Relaxed crystal structures

ErOI (P4/nmm), relaxed in r2SCAN+rVV10:
{"group": "P4/nmm", "origin": 2, "cell": {"a": 3.869, "c": 9.165}, "sites": [["Er", "2c", 0.25, 0.25, 0.1166], ["O", "2a", 0.75, 0.25, 0], ["I", "2c", 0.25, 0.25, 0.6779]]}

ErOCl (R-3m), relaxed in r2SCAN+rVV10:
{"group": "R-3m", "cell": {"a": 3.724, "c": 27.694}, "sites": [["Er", "6c", 0, 0, 0.116], ["O", "6c", 0, 0, 0.1968], ["Cl", "6c", 0, 0, 0.3872]]}

ErOBr (R-3m), relaxed in r2SCAN+rVV10:
{"group": "R-3m", "cell": {"a": 3.761, "c": 29.407}, "sites": [["Er", "6c", 0, 0, 0.1192], ["O", "6c", 0, 0, 0.1952], ["Br", "6c", 0, 0, 0.3877]]}

ErSI (Pmmn), relaxed in r2SCAN+rVV10:
{"group": "Pmmn", "origin": 2, "cell": {"a": 4.108, "b": 5.285, "c": 9.117}, "sites": [["Er", "2a", 0.25, 0.25, 0.12], ["S", "2b", 0.25, 0.75, 0.073], ["I", "2b", 0.25, 0.75, 0.6406]]}

ErOBr (P4/nmm), relaxed in r2SCAN+rVV10:
{"group": "P4/nmm", "origin": 2, "cell": {"a": 3.773, "c": 8.256}, "sites": [["Er", "2c", 0.25, 0.25, 0.1347], ["O", "2a", 0.75, 0.25, 0], ["Br", "2c", 0.25, 0.25, 0.6682]]}

ErOCl (P63mc), relaxed in r2SCAN+rVV10:
{"group": "P6_3mc", "cell": {"a": 3.724, "c": 18.48}, "sites": [["Er", "2a", 0, 0, 0.1741], ["Er", "2b", "1/3", "2/3", 0.8261], ["O", "2a", 0, 0, 0.2952], ["O", "2b", "1/3", "2/3", 0.705], ["Cl", "2b", "1/3", "2/3", 0.0811], ["Cl", "2b", "1/3", "2/3", 0.419]]}

ErOAt (P4/nmm), relaxed in r2SCAN+rVV10:
{"group": "P4/nmm", "origin": 2, "cell": {"a": 3.912, "c": 9.439}, "sites": [["Er", "2c", 0.25, 0.25, 0.1108], ["O", "2a", 0.75, 0.25, 0], ["At", "2c", 0.25, 0.25, 0.6779]]}

ErOI (P4/nmm), relaxed in optB86b-vdW:
{"group": "P4/nmm", "origin": 2, "cell": {"a": 3.879, "c": 9.161}, "sites": [["Er", "2c", 0.25, 0.25, 0.1178], ["O", "2a", 0.75, 0.25, 0], ["I", "2c", 0.25, 0.25, 0.6765]]}

ErSI (R-3m), relaxed in r2SCAN+rVV10:
{"group": "R-3m", "cell": {"a": 4.391, "c": 32.665}, "sites": [["Er", "6c", 0, 0, 0.1127], ["S", "6c", 0, 0, 0.1976], ["I", "6c", 0, 0, 0.3853]]}
